Relaxed structures from a DFT study of a free-standing (001) film of 12 cation layers cut from polar orthorhombic (Pca21) ZrO2; polar axis c, with 2 H2O taken up on each face and 1 × (H⁺ taken off on the positive face and H⁺ added on the negative face) per 27 Å² cell

They can include metastable forms, forms that only their symmetry keeps from distorting, and reference structures, such as a clean host or a free molecule. Many lattices were held, and may come from another functional. Learned potentials proposed many of the starting structures, and made any amorphous part.

A film (8 H, 52 O and 24 Zr atoms), relaxed in r2SCAN+rVV10:
84
Lattice="5.0622 0 0 0 5.2732 0 0 0 46.6" pbc="T T F"
H 2.658 3.919 6.994
O 2.179 1.425 7.934
O 2.899 4.087 7.909
H 1.455 2.091 7.952
H 4.033 5.252 8.153
O 4.628 0.634 8.601
O 0.402 3.315 8.745
Zr 3.705 2.461 9.184
Zr 1.389 5.052 9.202
O 2.772 3.895 10.424
O 2.338 1.238 10.471
O 4.669 1.971 11.105
O 0.43 4.637 11.149
Zr 3.723 0.178 11.745
Zr 1.352 2.805 11.714
O 2.322 1.402 13.005
O 2.739 4.03 12.99
O 4.673 0.68 13.633
O 0.38 3.31 13.612
Zr 3.703 2.476 14.264
Zr 1.353 5.104 14.253
O 2.319 1.237 15.543
O 2.726 3.877 15.538
O 0.367 4.591 16.139
O 4.677 1.96 16.151
Zr 3.703 0.17 16.797
Zr 1.347 2.805 16.798
O 2.323 1.407 18.083
O 2.727 4.043 18.08
O 4.684 0.69 18.679
O 0.366 3.327 18.678
Zr 3.702 2.476 19.336
Zr 1.348 5.113 19.336
O 2.324 1.238 20.622
O 2.727 3.875 20.621
O 4.686 1.955 21.215
O 0.365 4.59 21.216
Zr 3.702 0.17 21.875
Zr 1.349 2.806 21.875
O 2.324 1.409 23.162
O 2.727 4.045 23.161
O 4.687 0.693 23.755
O 0.364 3.329 23.754
Zr 3.703 2.477 24.415
Zr 1.348 5.113 24.415
O 2.325 1.237 25.702
O 2.727 3.874 25.702
O 4.687 1.953 26.293
O 0.364 4.588 26.293
Zr 3.704 0.169 26.955
Zr 1.349 2.804 26.955
O 2.326 1.408 28.244
O 2.727 4.045 28.243
O 4.69 0.693 28.829
O 0.364 3.329 28.829
Zr 3.706 2.475 29.495
Zr 1.348 5.111 29.495
O 2.326 1.231 30.79
O 2.728 3.868 30.787
O 4.693 1.946 31.361
O 0.36 4.582 31.363
Zr 3.705 0.166 32.034
Zr 1.351 2.801 32.033
O 2.334 1.42 33.347
O 2.719 4.057 33.339
O 4.702 0.703 33.881
O 0.353 3.335 33.875
Zr 3.725 2.478 34.581
Zr 1.329 5.113 34.58
O 2.294 1.233 35.919
O 2.731 3.858 35.889
O 4.724 1.879 36.401
O 0.265 4.49 36.354
Zr 3.689 0.172 37.132
Zr 1.344 2.831 37.086
O 2.264 4.41 38.341
O 2.729 1.791 38.416
H 1.536 4.974 38.679
H 4.168 2.627 38.762
O 4.958 0.209 38.882
O 0.021 2.969 38.941
H 4.981 3.952 39.154
H 2.367 1.623 39.291
H 4.719 0.791 39.606

A film (8 H, 52 O and 24 Zr atoms), relaxed in r2SCAN+rVV10:
84
Lattice="5.0622 0 0 0 5.2732 0 0 0 46.3" pbc="T T F"
H 2.664 3.919 7.02
O 2.904 4.086 7.935
O 2.184 1.424 7.959
H 1.46 2.09 7.975
H 4.037 5.251 8.178
O 4.633 0.634 8.623
O 0.407 3.313 8.774
Zr 3.71 2.459 9.21
Zr 1.393 5.051 9.227
O 2.777 3.894 10.449
O 2.342 1.236 10.495
O 4.673 1.969 11.13
O 0.434 4.636 11.174
Zr 1.356 2.803 11.738
Zr 3.727 0.176 11.771
O 2.325 1.401 13.03
O 2.742 4.029 13.015
O 0.383 3.309 13.636
O 4.676 0.679 13.658
Zr 3.706 2.475 14.289
Zr 1.356 5.103 14.278
O 2.322 1.236 15.567
O 2.728 3.876 15.562
O 4.679 1.959 16.175
O 0.368 4.59 16.163
Zr 3.705 0.168 16.821
Zr 1.35 2.803 16.822
O 2.324 1.405 18.107
O 2.728 4.042 18.104
O 4.686 0.688 18.704
O 0.367 3.325 18.703
Zr 3.703 2.474 19.36
Zr 1.349 5.111 19.361
O 2.325 1.236 20.646
O 2.728 3.873 20.645
O 4.686 1.953 21.24
O 0.365 4.589 21.241
Zr 3.703 0.168 21.9
Zr 1.349 2.804 21.9
O 2.324 1.406 23.186
O 2.726 4.043 23.186
O 4.686 0.692 23.78
O 0.364 3.327 23.779
Zr 3.702 2.476 24.44
Zr 1.347 5.111 24.439
O 2.323 1.236 25.726
O 2.725 3.873 25.726
O 4.685 1.952 26.319
O 0.362 4.588 26.319
Zr 3.701 0.168 26.98
Zr 1.347 2.804 26.98
O 2.322 1.408 28.267
O 2.724 4.045 28.267
O 4.686 0.693 28.857
O 0.361 3.329 28.857
Zr 3.701 2.475 29.52
Zr 1.345 5.112 29.52
O 2.323 1.234 30.809
O 2.724 3.872 30.809
O 4.688 1.949 31.392
O 0.36 4.587 31.398
Zr 3.698 0.168 32.06
Zr 1.348 2.802 32.059
O 2.327 1.414 33.356
O 2.721 4.047 33.356
O 4.685 0.7 33.928
O 0.355 3.329 33.922
Zr 3.71 2.476 34.61
Zr 1.331 5.111 34.599
O 2.301 1.246 35.902
O 2.741 3.891 35.901
O 0.329 4.545 36.426
O 4.702 1.901 36.477
Zr 3.674 0.165 37.107
Zr 1.347 2.825 37.148
O 2.35 1.361 38.42
O 2.745 4.005 38.407
H 4.44 2.935 38.883
H 0.576 0.859 39.031
O 0.32 3.136 38.969
O 4.829 0.316 39.059
H 0.08 4.606 39.144
H 2.656 1.658 39.28
H 2.44 4.304 39.267

A film (8 H, 52 O and 24 Zr atoms), relaxed in r2SCAN+rVV10:
84
Lattice="5.0622 0 0 0 5.2732 0 0 0 46.3" pbc="T T F"
H 2.662 3.904 7.021
O 2.903 4.073 7.936
O 2.184 1.411 7.96
H 1.459 2.077 7.977
H 4.036 5.239 8.179
O 4.632 0.622 8.626
O 0.407 3.301 8.777
Zr 3.709 2.448 9.212
Zr 1.393 5.039 9.228
O 2.341 1.226 10.497
O 2.776 3.883 10.451
O 4.672 1.96 11.132
O 0.433 4.627 11.176
Zr 1.354 2.795 11.74
Zr 3.726 0.167 11.773
O 2.324 1.393 13.032
O 2.74 4.021 13.018
O 0.381 3.302 13.639
O 4.674 0.672 13.66
Zr 3.704 2.469 14.291
Zr 1.354 5.097 14.28
O 2.319 1.231 15.569
O 2.727 3.87 15.564
O 4.677 1.954 16.177
O 0.366 4.585 16.165
Zr 3.703 0.164 16.823
Zr 1.348 2.799 16.824
O 2.322 1.401 18.109
O 2.725 4.038 18.106
O 4.684 0.684 18.706
O 0.365 3.321 18.704
Zr 3.701 2.471 19.362
Zr 1.347 5.107 19.363
O 2.323 1.232 20.648
O 2.726 3.869 20.647
O 4.685 1.948 21.242
O 0.364 4.584 21.243
Zr 3.702 0.164 21.901
Zr 1.348 2.8 21.901
O 2.324 1.402 23.188
O 2.726 4.039 23.187
O 4.686 0.686 23.781
O 0.364 3.322 23.781
Zr 3.702 2.471 24.441
Zr 1.347 5.106 24.441
O 2.324 1.23 25.727
O 2.726 3.867 25.727
O 4.686 1.946 26.32
O 0.363 4.582 26.321
Zr 3.702 0.162 26.981
Zr 1.348 2.798 26.981
O 2.324 1.401 28.267
O 2.726 4.038 28.268
O 4.687 0.685 28.859
O 0.363 3.321 28.857
Zr 3.703 2.469 29.521
Zr 1.346 5.105 29.52
O 2.324 1.228 30.808
O 2.726 3.864 30.809
O 4.688 1.943 31.398
O 0.362 4.578 31.395
Zr 3.701 0.159 32.059
Zr 1.351 2.796 32.061
O 2.329 1.403 33.353
O 2.723 4.041 33.355
O 4.692 0.683 33.928
O 0.365 3.325 33.929
Zr 3.717 2.467 34.602
Zr 1.339 5.103 34.607
O 2.322 1.239 35.89
O 2.76 3.884 35.9
O 4.731 1.89 36.439
O 0.363 4.539 36.481
Zr 3.69 0.167 37.097
Zr 1.37 2.796 37.155
O 2.394 1.348 38.38
O 2.839 3.965 38.413
H 4.47 3.21 38.863
O 0.349 2.988 38.995
O 4.767 0.47 39.105
H 0.122 1.388 39.189
H 0.359 5.038 39.245
H 2.661 1.609 39.264
H 2.557 4.27 39.279
